Relaxed structures from a DFT study of Fe on Ga's site at the coherent twin boundary on (111) in GaSb (F-43m)

They can include metastable forms and reference structures, such as a clean host or a free molecule. Learned potentials proposed many of the starting structures, and made any amorphous part.

A guest at one site (FeGa119Sb120, net moment 5 μB), relaxed in r2SCAN:
240
Lattice="13.009 -7.5107 0 0 15.0215 0 0 0 35.4334" pbc="T T T"
Sb 6.505 -3.756 2.642
Sb 10.841 -3.756 2.641
Sb 0 0 2.641
Sb 4.336 0 2.642
Sb 8.673 0 2.642
Sb 2.168 3.755 2.641
Sb 6.504 3.755 2.642
Sb 10.841 3.756 2.642
Sb 0 7.511 2.642
Sb 4.337 7.511 2.642
Sb 8.673 7.511 2.642
Sb 2.168 11.266 2.642
Ga 8.674 -5.007 3.527
Ga 2.169 -1.251 3.526
Ga 6.505 -1.251 3.526
Ga 10.842 -1.252 3.526
Ga 0.001 2.504 3.526
Ga 4.337 2.504 3.527
Ga 8.674 2.504 3.526
Ga 2.169 6.259 3.526
Ga 6.506 6.259 3.526
Ga 10.842 6.259 3.526
Ga 0.001 10.015 3.527
Ga 4.337 10.015 3.526
Sb 8.674 -5.008 6.18
Sb 2.168 -1.252 6.18
Sb 6.505 -1.252 6.179
Sb 10.841 -1.252 6.179
Sb 0 2.503 6.18
Sb 4.336 2.503 6.18
Sb 8.673 2.503 6.179
Sb 2.168 6.259 6.179
Sb 6.504 6.259 6.179
Sb 10.841 6.259 6.18
Sb 0 10.015 6.18
Sb 4.336 10.014 6.179
Ga 10.842 -6.259 7.072
Ga 4.337 -2.503 7.067
Ga 8.673 -2.504 7.068
Ga 2.168 1.252 7.071
Ga 6.505 1.252 7.068
Ga 10.842 1.252 7.068
Ga 0.001 5.007 7.067
Ga 4.337 5.007 7.068
Ga 8.674 5.008 7.067
Ga 2.169 8.763 7.068
Ga 6.505 8.763 7.068
Ga 0.001 12.519 7.072
Sb 10.843 -6.261 9.745
Sb 4.338 -2.505 9.74
Sb 8.673 -2.505 9.74
Sb 2.165 1.25 9.745
Sb 6.503 1.251 9.74
Sb 10.841 1.253 9.74
Sb 0 5.009 9.74
Sb 4.335 5.006 9.74
Sb 8.67 5.006 9.74
Sb 2.167 8.764 9.74
Sb 6.506 8.762 9.74
Sb 0 12.521 9.745
Ga 8.674 -5.009 10.63
Ga 2.171 -1.255 10.637
Ga 6.505 -1.253 10.627
Ga 10.839 -1.251 10.627
Ga -0.001 2.508 10.637
Ga 4.333 2.502 10.629
Ga 8.67 2.502 10.627
Ga 2.167 6.26 10.627
Ga 6.502 6.258 10.627
Ga 10.835 6.256 10.638
Ga -0.001 10.016 10.63
Ga 4.336 10.012 10.627
Sb 8.678 -5.011 13.281
Sb 6.507 -1.255 13.278
Sb 2.14 -1.235 13.292
Sb 10.841 -1.249 13.278
Sb 0 2.471 13.292
Sb 4.332 2.501 13.281
Sb 8.67 2.503 13.278
Sb 2.167 6.262 13.278
Sb 6.502 6.257 13.278
Sb 10.869 6.275 13.293
Sb 0 10.02 13.281
Sb 4.338 10.013 13.278
Ga 6.508 -3.758 14.163
Ga 10.849 -3.756 14.158
Fe 0 0 14.161
Ga 4.332 -0.008 14.158
Ga 8.672 -0.001 14.166
Ga 2.159 3.755 14.158
Ga 6.501 3.753 14.164
Ga 10.836 3.763 14.159
Ga -0.001 7.515 14.163
Ga 4.336 7.511 14.166
Ga 8.676 7.503 14.159
Ga 2.172 11.274 14.159
Sb 6.504 -3.756 16.818
Sb 10.842 -3.76 16.815
Sb -0.001 -0.001 16.779
Sb 4.331 0 16.815
Sb 8.672 -0.001 16.819
Sb 2.166 3.751 16.815
Sb 6.504 3.755 16.818
Sb 10.842 3.758 16.815
Sb -0.001 7.51 16.818
Sb 4.336 7.51 16.819
Sb 8.676 7.511 16.815
Sb 2.165 11.269 16.815
Ga 4.333 -2.503 17.7
Ga 8.673 -2.506 17.701
Ga 2.158 1.246 17.702
Ga 6.501 1.25 17.701
Ga 10.84 1.253 17.701
Ga -0.001 5.005 17.7
Ga 4.333 5.004 17.701
Ga 8.673 5.007 17.7
Ga 13.008 5.017 17.703
Ga 2.166 8.764 17.7
Ga 6.506 8.761 17.701
Ga 10.849 8.757 17.702
Sb 10.841 -6.259 20.358
Sb 4.336 -2.504 20.356
Sb 8.673 -2.504 20.356
Sb 2.167 1.251 20.358
Sb 6.504 1.251 20.356
Sb 10.84 1.252 20.356
Sb 0 5.007 20.356
Sb 4.336 5.007 20.356
Sb 8.672 5.007 20.356
Sb 2.168 8.762 20.356
Sb 6.504 8.762 20.356
Sb 0 12.518 20.358
Ga 8.671 -5.007 21.24
Ga 2.168 -1.253 21.241
Ga 6.503 -1.253 21.24
Ga 10.84 -1.253 21.24
Ga -0.001 2.503 21.241
Ga 4.336 2.503 21.24
Ga 8.672 2.503 21.24
Ga 2.167 6.258 21.24
Ga 6.504 6.258 21.24
Ga 10.84 6.258 21.241
Ga -0.001 10.013 21.24
Ga 4.335 10.014 21.24
Sb 8.673 -5.007 23.894
Sb 2.168 -1.252 23.894
Sb 6.505 -1.252 23.894
Sb 10.84 -1.252 23.894
Sb 0 2.504 23.894
Sb 4.336 2.503 23.894
Sb 8.672 2.503 23.894
Sb 2.168 6.259 23.894
Sb 6.504 6.259 23.894
Sb 10.84 6.259 23.895
Sb 0 10.014 23.894
Sb 4.336 10.014 23.894
Ga 6.503 -3.756 24.783
Ga 10.84 -3.756 24.783
Ga -0.001 0 24.783
Ga 4.336 -0.001 24.783
Ga 8.672 -0.001 24.783
Ga 2.167 3.755 24.783
Ga 6.504 3.755 24.783
Ga 10.84 3.755 24.783
Ga -0.001 7.51 24.783
Ga 4.335 7.51 24.783
Ga 8.671 7.51 24.783
Ga 2.167 11.265 24.783
Sb 6.505 -3.755 27.456
Sb 10.841 -3.755 27.455
Sb 0 0 27.455
Sb 4.337 0 27.455
Sb 8.673 0 27.456
Sb 2.169 3.756 27.455
Sb 6.505 3.756 27.456
Sb 10.841 3.755 27.456
Sb 0 7.511 27.456
Sb 4.337 7.511 27.456
Sb 8.673 7.511 27.456
Sb 2.169 11.266 27.455
Ga 8.674 -5.006 28.344
Ga 2.169 -1.251 28.344
Ga 6.506 -1.251 28.344
Ga 10.842 -1.251 28.344
Ga 0.001 2.504 28.344
Ga 4.337 2.504 28.344
Ga 8.674 2.504 28.344
Ga 2.169 6.26 28.344
Ga 6.505 6.26 28.344
Ga 10.842 6.259 28.344
Ga 0.001 10.015 28.344
Ga 4.337 10.015 28.344
Sb 8.672 -5.007 30.996
Sb 2.168 -1.252 30.996
Sb 6.504 -1.252 30.996
Sb 10.841 -1.252 30.996
Sb 0 2.504 30.996
Sb 4.336 2.504 30.996
Sb 8.672 2.504 30.996
Sb 2.168 6.259 30.996
Sb 6.504 6.259 30.996
Sb 10.841 6.259 30.996
Sb 0 10.014 30.996
Sb 4.336 10.014 30.996
Ga 10.841 -6.259 31.88
Ga 4.337 -2.503 31.88
Ga 8.673 -2.503 31.88
Ga 2.168 1.252 31.88
Ga 6.505 1.252 31.88
Ga 10.841 1.252 31.88
Ga 0 5.007 31.88
Ga 4.337 5.007 31.88
Ga 8.673 5.007 31.88
Ga 2.169 8.763 31.88
Ga 6.505 8.763 31.88
Ga 0 12.518 31.88
Sb 10.841 -6.259 34.535
Sb 4.336 -2.504 34.535
Sb 8.673 -2.504 34.535
Sb 2.168 1.252 34.535
Sb 6.504 1.252 34.535
Sb 10.841 1.252 34.535
Sb 0 5.007 34.535
Sb 4.336 5.007 34.535
Sb 8.673 5.007 34.535
Sb 2.168 8.763 34.535
Sb 6.505 8.762 34.535
Sb 0 12.518 34.535
Ga 6.505 -3.755 35.42
Ga 10.841 -3.755 35.42
Ga 0.001 0 35.42
Ga 4.337 0 35.42
Ga 8.673 0 35.42
Ga 2.169 3.756 35.42
Ga 6.505 3.756 35.42
Ga 10.841 3.756 35.42
Ga 0.001 7.511 35.42
Ga 4.337 7.511 35.42
Ga 8.673 7.511 35.42
Ga 2.169 11.266 35.42

A guest at one site (FeGa119Sb120, net moment 5 μB), relaxed in r2SCAN:
240
Lattice="13.009 -7.5107 0 0 15.0215 0 0 0 35.4334" pbc="T T T"
Sb 6.503 -3.754 2.641
Sb 10.838 -3.754 2.64
Sb 0.003 0.002 2.645
Sb 4.333 0.002 2.645
Sb 8.671 0 2.641
Sb 2.168 3.751 2.645
Sb 6.506 3.756 2.64
Sb 10.841 3.757 2.641
Sb 0.001 7.509 2.641
Sb 4.336 7.509 2.641
Sb 8.674 7.511 2.641
Sb 2.168 11.264 2.641
Ga 8.671 -5.006 3.524
Ga 13.005 -5.004 3.535
Ga 10.84 -1.25 3.524
Ga 6.502 -1.25 3.526
Ga 4.341 2.507 3.535
Ga 8.674 2.504 3.524
Ga 2.169 6.256 3.526
Ga 6.506 6.26 3.524
Ga 10.844 6.261 3.527
Ga 0 10.013 3.524
Ga 4.337 10.013 3.524
Ga 2.168 13.765 3.535
Sb 8.671 -5.005 6.176
Sb 10.839 -1.251 6.176
Sb 2.167 -1.215 6.19
Sb 6.499 -1.249 6.179
Sb 0.031 2.485 6.19
Sb 4.306 2.486 6.19
Sb 8.674 2.505 6.177
Sb 2.168 6.253 6.179
Sb 6.506 6.259 6.177
Sb 10.845 6.261 6.179
Sb 0.001 10.012 6.177
Sb 4.336 10.013 6.176
Ga 10.846 -6.252 7.062
Ga 8.67 -2.501 7.066
Ga 13.006 -2.512 7.062
Fe 2.168 1.252 7.077
Ga 6.499 1.259 7.062
Ga 10.841 1.252 7.069
Ga 4.34 4.999 7.063
Ga 8.675 5.009 7.067
Ga 2.169 8.759 7.066
Ga 6.504 8.763 7.069
Ga 0.009 12.519 7.063
Ga 4.327 12.52 7.062
Sb 10.844 -6.256 9.735
Sb 8.67 -2.503 9.738
Sb 13.008 -2.509 9.735
Sb 2.168 1.252 9.696
Sb 6.5 1.255 9.735
Sb 10.84 1.251 9.739
Sb 4.337 5.002 9.736
Sb 8.674 5.008 9.738
Sb 2.168 8.76 9.738
Sb 6.504 8.762 9.739
Sb 0.004 12.519 9.736
Sb 4.331 12.519 9.735
Ga 8.674 -5.007 10.625
Ga 6.5 -1.25 10.621
Ga 10.84 -1.255 10.625
Ga 2.167 -1.242 10.631
Ga 0.008 2.498 10.63
Ga 4.326 2.498 10.631
Ga 8.669 2.503 10.625
Ga 2.167 6.254 10.622
Ga 6.503 6.256 10.625
Ga 10.843 6.26 10.622
Ga 0 10.015 10.625
Ga 4.334 10.015 10.625
Sb 8.672 -5.007 13.277
Sb 2.168 -1.251 13.282
Sb 6.503 -1.251 13.275
Sb 10.841 -1.252 13.277
Sb 0.001 2.503 13.282
Sb 4.336 2.503 13.283
Sb 8.673 2.504 13.278
Sb 2.168 6.257 13.275
Sb 6.505 6.259 13.278
Sb 10.842 6.26 13.275
Sb 0 10.014 13.277
Sb 4.336 10.014 13.277
Ga 6.503 -3.755 14.16
Ga 10.839 -3.755 14.162
Ga -0.001 -0.001 14.164
Ga 4.336 -0.001 14.164
Ga 8.671 -0.001 14.16
Ga 2.168 3.755 14.164
Ga 6.505 3.756 14.162
Ga 10.841 3.756 14.161
Ga 0 7.509 14.161
Ga 4.335 7.509 14.16
Ga 8.674 7.51 14.161
Ga 2.168 11.264 14.162
Sb 6.505 -3.755 16.816
Sb 10.841 -3.755 16.817
Sb 0 0 16.819
Sb 4.337 0 16.819
Sb 8.673 0 16.816
Sb 2.169 3.756 16.819
Sb 6.505 3.756 16.818
Sb 10.841 3.755 16.816
Sb 0 7.51 16.816
Sb 4.336 7.511 16.816
Sb 8.673 7.511 16.816
Sb 2.168 11.266 16.817
Ga 10.84 -6.259 17.702
Ga 4.336 -2.505 17.702
Ga 8.672 -2.504 17.701
Ga 2.168 1.251 17.702
Ga 6.505 1.252 17.702
Ga 10.841 1.251 17.7
Ga -0.001 5.007 17.702
Ga 4.337 5.007 17.702
Ga 8.673 5.007 17.702
Ga 2.168 8.761 17.702
Ga 6.504 8.762 17.7
Ga 0 12.517 17.702
Sb 10.841 -6.259 20.357
Sb 4.337 -2.504 20.357
Sb 8.673 -2.504 20.357
Sb 2.169 1.252 20.357
Sb 6.505 1.252 20.357
Sb 10.841 1.252 20.356
Sb 0 5.007 20.357
Sb 4.337 5.007 20.357
Sb 8.673 5.007 20.357
Sb 2.169 8.762 20.357
Sb 6.505 8.763 20.356
Sb 0 12.517 20.357
Ga 8.672 -5.007 21.241
Ga 2.168 -1.252 21.241
Ga 6.504 -1.252 21.241
Ga 10.84 -1.252 21.241
Ga 0 2.503 21.241
Ga 4.336 2.503 21.241
Ga 8.673 2.503 21.241
Ga 2.168 6.258 21.241
Ga 6.505 6.259 21.241
Ga 10.841 6.259 21.241
Ga 0 10.013 21.241
Ga 4.336 10.013 21.241
Sb 8.673 -5.007 23.895
Sb 2.169 -1.252 23.895
Sb 6.505 -1.252 23.894
Sb 10.841 -1.252 23.895
Sb 0.001 2.504 23.895
Sb 4.337 2.504 23.895
Sb 8.674 2.504 23.895
Sb 2.169 6.259 23.895
Sb 6.505 6.259 23.895
Sb 10.842 6.259 23.895
Sb 0.001 10.014 23.895
Sb 4.337 10.014 23.895
Ga 6.504 -3.756 24.784
Ga 10.841 -3.756 24.783
Ga 0 0 24.784
Ga 4.336 0 24.784
Ga 8.673 0 24.784
Ga 2.168 3.755 24.784
Ga 6.505 3.755 24.783
Ga 10.841 3.755 24.784
Ga 0 7.51 24.784
Ga 4.336 7.51 24.784
Ga 8.673 7.511 24.784
Ga 2.168 11.266 24.783
Sb 6.506 -3.755 27.456
Sb 10.842 -3.755 27.456
Sb 0.001 0 27.456
Sb 4.338 0 27.456
Sb 8.674 0 27.456
Sb 2.169 3.756 27.456
Sb 6.506 3.756 27.456
Sb 10.842 3.756 27.456
Sb 0.001 7.511 27.456
Sb 4.338 7.511 27.456
Sb 8.674 7.511 27.456
Sb 2.169 11.267 27.456
Ga 8.675 -5.006 28.344
Ga 2.17 -1.251 28.344
Ga 6.507 -1.251 28.344
Ga 10.843 -1.251 28.344
Ga 0.002 2.504 28.344
Ga 4.338 2.504 28.344
Ga 8.674 2.504 28.344
Ga 2.17 6.26 28.344
Ga 6.506 6.26 28.344
Ga 10.843 6.26 28.345
Ga 0.002 10.015 28.344
Ga 4.338 10.015 28.344
Sb 8.673 -5.007 30.996
Sb 2.169 -1.252 30.997
Sb 6.505 -1.252 30.996
Sb 10.841 -1.252 30.996
Sb 0 2.504 30.997
Sb 4.336 2.503 30.996
Sb 8.673 2.503 30.996
Sb 2.169 6.259 30.996
Sb 6.505 6.259 30.996
Sb 10.841 6.259 30.997
Sb 0.001 10.014 30.996
Sb 4.337 10.014 30.996
Ga 10.842 -6.259 31.881
Ga 4.337 -2.503 31.88
Ga 8.674 -2.503 31.88
Ga 2.169 1.252 31.881
Ga 6.505 1.252 31.88
Ga 10.842 1.252 31.88
Ga 0.001 5.007 31.88
Ga 4.337 5.007 31.881
Ga 8.674 5.007 31.88
Ga 2.169 8.763 31.88
Ga 6.506 8.763 31.88
Ga 0.001 12.518 31.881
Sb 10.842 -6.259 34.536
Sb 4.337 -2.503 34.535
Sb 8.672 -2.503 34.535
Sb 2.168 1.252 34.536
Sb 6.504 1.251 34.536
Sb 10.841 1.252 34.535
Sb 0.001 5.007 34.536
Sb 4.336 5.007 34.536
Sb 8.673 5.007 34.535
Sb 2.168 8.762 34.535
Sb 6.505 8.762 34.535
Sb 0 12.519 34.536
Ga 6.505 -3.755 35.419
Ga 10.842 -3.755 35.419
Ga 0.001 0.001 35.423
Ga 4.336 0.001 35.423
Ga 8.673 0.001 35.42
Ga 2.169 3.755 35.423
Ga 6.505 3.755 35.419
Ga 10.842 3.755 35.42
Ga 0.001 7.511 35.42
Ga 4.337 7.511 35.42
Ga 8.673 7.511 35.42
Ga 2.169 11.267 35.419

A guest at one site (FeGa119Sb120, net moment 5 μB), relaxed in r2SCAN:
240
Lattice="13.009 -7.5107 0 0 15.0215 0 0 0 35.4334" pbc="T T T"
Sb 6.506 -3.755 2.642
Sb 10.843 -3.756 2.642
Sb 0.002 0 2.641
Sb 4.338 0.002 2.642
Sb 8.674 0 2.642
Sb 2.171 3.754 2.642
Sb 6.505 3.754 2.642
Sb 10.842 3.755 2.642
Sb 0.002 7.51 2.642
Sb 4.338 7.51 2.642
Sb 8.674 7.51 2.642
Sb 2.17 11.266 2.642
Ga 8.674 -5.007 3.525
Ga 2.171 -1.25 3.526
Ga 6.506 -1.25 3.527
Ga 10.843 -1.252 3.526
Ga 0.003 2.504 3.526
Ga 4.339 2.504 3.533
Ga 8.674 2.504 3.527
Ga 2.171 6.258 3.527
Ga 6.506 6.258 3.527
Ga 10.843 6.259 3.525
Ga 0.002 10.014 3.526
Ga 4.338 10.014 3.525
Sb 8.675 -5.007 6.179
Sb 2.172 -1.252 6.18
Sb 6.506 -1.251 6.181
Sb 10.842 -1.252 6.178
Sb 0.002 2.504 6.18
Sb 4.338 2.504 6.185
Sb 8.675 2.505 6.181
Sb 2.168 6.258 6.181
Sb 6.507 6.258 6.181
Sb 10.844 6.259 6.177
Sb 0.002 10.014 6.179
Sb 4.338 10.014 6.178
Ga 10.843 -6.259 7.067
Ga 4.34 -2.505 7.069
Ga 8.675 -2.503 7.067
Ga 2.167 1.25 7.078
Ga 6.511 1.251 7.079
Ga 10.843 1.252 7.068
Ga 0 5.007 7.071
Ga 4.338 5.013 7.077
Ga 8.677 5.009 7.07
Ga 2.171 8.763 7.067
Ga 6.507 8.763 7.066
Ga 0.004 12.518 7.066
Sb 4.339 -2.497 9.74
Sb 8.676 -2.505 9.738
Sb 10.844 1.25 9.739
Sb 2.195 1.267 9.75
Sb 0.005 5.005 9.742
Sb 4.338 4.978 9.749
Sb 8.67 5.005 9.741
Sb 2.17 8.766 9.737
Sb 6.506 8.766 9.737
Sb 10.841 8.759 9.737
Sb 0.001 12.516 9.736
Sb 6.479 1.269 9.751
Ga 8.675 -5.008 10.629
Ga 10.844 -1.254 10.629
Ga 2.166 -1.244 10.622
Ga 6.511 -1.243 10.624
Ga 0.005 2.496 10.623
Fe 4.337 2.506 10.618
Ga 8.67 2.497 10.624
Ga 2.177 6.26 10.624
Ga 6.497 6.26 10.623
Ga 10.841 6.256 10.627
Ga 0.002 10.014 10.629
Ga 4.338 10.019 10.626
Sb 4.336 2.505 13.236
Sb 8.674 -5.008 13.279
Sb 10.841 -1.251 13.28
Sb 2.172 -1.248 13.275
Sb 6.503 -1.248 13.277
Sb 0.005 2.505 13.276
Sb 8.668 2.504 13.277
Sb 2.17 6.256 13.277
Sb 6.503 6.254 13.276
Sb 10.843 6.259 13.278
Sb 0.001 10.015 13.279
Sb 4.338 10.014 13.278
Ga 6.505 -3.753 14.16
Ga 10.844 -3.756 14.161
Ga 0.002 0.001 14.16
Ga 4.336 0.012 14.162
Ga 8.671 0.001 14.162
Ga 6.493 3.749 14.164
Ga 2.178 3.75 14.163
Ga 10.838 3.754 14.161
Ga 0.001 7.51 14.161
Ga 4.337 7.509 14.16
Ga 8.671 7.507 14.16
Ga 2.17 11.269 14.16
Sb 6.505 -3.755 16.816
Sb 10.841 -3.755 16.817
Sb 0 0.001 16.815
Sb 4.336 0.001 16.818
Sb 8.672 0 16.817
Sb 2.168 3.756 16.819
Sb 6.503 3.756 16.819
Sb 10.841 3.755 16.816
Sb 0 7.512 16.817
Sb 4.336 7.511 16.816
Sb 8.672 7.511 16.815
Sb 2.168 11.267 16.815
Ga 10.841 -6.26 17.7
Ga 4.336 -2.504 17.7
Ga 8.672 -2.503 17.701
Ga 13.007 -2.503 17.701
Ga 2.167 1.252 17.701
Ga 6.503 1.252 17.702
Ga 10.839 1.252 17.701
Ga 4.335 5.008 17.702
Ga 8.673 5.008 17.7
Ga 2.168 8.763 17.701
Ga 6.504 8.762 17.701
Ga 0 12.519 17.7
Sb 10.839 -6.259 20.356
Sb 4.335 -2.503 20.355
Sb 8.672 -2.504 20.356
Sb 2.167 1.252 20.357
Sb 6.503 1.252 20.357
Sb 10.84 1.252 20.357
Sb -0.001 5.007 20.357
Sb 4.335 5.008 20.357
Sb 8.671 5.007 20.356
Sb 2.167 8.763 20.356
Sb 6.504 8.763 20.356
Sb -0.001 12.518 20.355
Ga 8.671 -5.008 21.241
Ga 13.007 -5.008 21.24
Ga 6.503 -1.252 21.24
Ga 10.839 -1.252 21.241
Ga 4.334 2.504 21.241
Ga 8.671 2.503 21.24
Ga 13.008 2.503 21.241
Ga 2.166 6.259 21.241
Ga 6.503 6.259 21.24
Ga 10.84 6.258 21.24
Ga 4.335 10.014 21.24
Ga 2.166 13.769 21.24
Sb 8.671 -5.008 23.894
Sb 13.007 -5.008 23.894
Sb 6.503 -1.252 23.894
Sb 10.839 -1.252 23.894
Sb 4.334 2.503 23.894
Sb 8.671 2.503 23.894
Sb 13.007 2.503 23.894
Sb 2.166 6.259 23.894
Sb 6.503 6.259 23.894
Sb 10.839 6.258 23.894
Sb 4.335 10.014 23.894
Sb 2.166 13.769 23.894
Ga 10.838 -3.756 24.783
Ga 4.334 -0.001 24.783
Ga 8.67 -0.001 24.783
Ga 13.006 0 24.784
Ga 2.165 3.755 24.783
Ga 6.502 3.755 24.783
Ga 10.838 3.755 24.783
Ga 4.334 7.51 24.783
Ga 8.67 7.51 24.783
Ga 13.006 7.51 24.783
Ga 2.166 11.265 24.783
Ga 6.502 11.265 24.783
Sb 13.007 -7.511 27.455
Sb 6.503 -3.756 27.455
Sb 10.839 -3.756 27.456
Sb 4.335 -0.001 27.455
Sb 8.671 -0.001 27.455
Sb 13.008 0 27.456
Sb 2.167 3.755 27.456
Sb 6.503 3.755 27.455
Sb 10.839 3.755 27.456
Sb 4.335 7.51 27.455
Sb 8.671 7.51 27.455
Sb 2.167 11.266 27.455
Ga 8.672 -5.007 28.344
Ga 2.167 -1.252 28.344
Ga 6.504 -1.252 28.344
Ga 10.84 -1.252 28.344
Ga -0.001 2.503 28.344
Ga 4.336 2.503 28.344
Ga 8.672 2.503 28.344
Ga 2.168 6.259 28.344
Ga 6.504 6.259 28.344
Ga 10.84 6.259 28.344
Ga -0.001 10.014 28.344
Ga 4.335 10.014 28.344
Sb 13.008 -5.008 30.996
Sb 2.167 -1.252 30.996
Sb 6.503 -1.253 30.996
Sb 10.839 -1.253 30.996
Sb 4.335 2.503 30.996
Sb 8.672 2.503 30.996
Sb 13.008 2.503 30.996
Sb 2.167 6.258 30.996
Sb 6.503 6.258 30.996
Sb 10.839 6.258 30.996
Sb 4.335 10.013 30.996
Sb 8.671 10.014 30.996
Ga 10.84 -6.259 31.88
Ga 4.335 -2.504 31.88
Ga 8.672 -2.504 31.88
Ga 2.168 1.251 31.88
Ga 6.504 1.251 31.88
Ga 10.84 1.251 31.88
Ga -0.001 5.007 31.88
Ga 4.336 5.007 31.88
Ga 8.672 5.007 31.88
Ga 2.167 8.762 31.881
Ga 6.504 8.762 31.88
Ga -0.001 12.518 31.88
Sb 10.841 -6.259 34.535
Sb 4.336 -2.504 34.535
Sb 8.673 -2.504 34.535
Sb 2.168 1.252 34.535
Sb 6.505 1.251 34.535
Sb 10.841 1.251 34.536
Sb 0 5.007 34.535
Sb 4.336 5.007 34.535
Sb 8.673 5.007 34.535
Sb 2.168 8.762 34.536
Sb 6.504 8.762 34.535
Sb 0 12.518 34.535
Ga 6.505 -3.755 35.42
Ga 10.842 -3.756 35.42
Ga 0.001 0 35.42
Ga 4.337 0 35.42
Ga 8.673 0 35.42
Ga 2.169 3.755 35.42
Ga 6.505 3.755 35.42
Ga 10.841 3.755 35.42
Ga 0.001 7.51 35.421
Ga 4.337 7.51 35.42
Ga 8.673 7.511 35.42
Ga 2.169 11.266 35.42
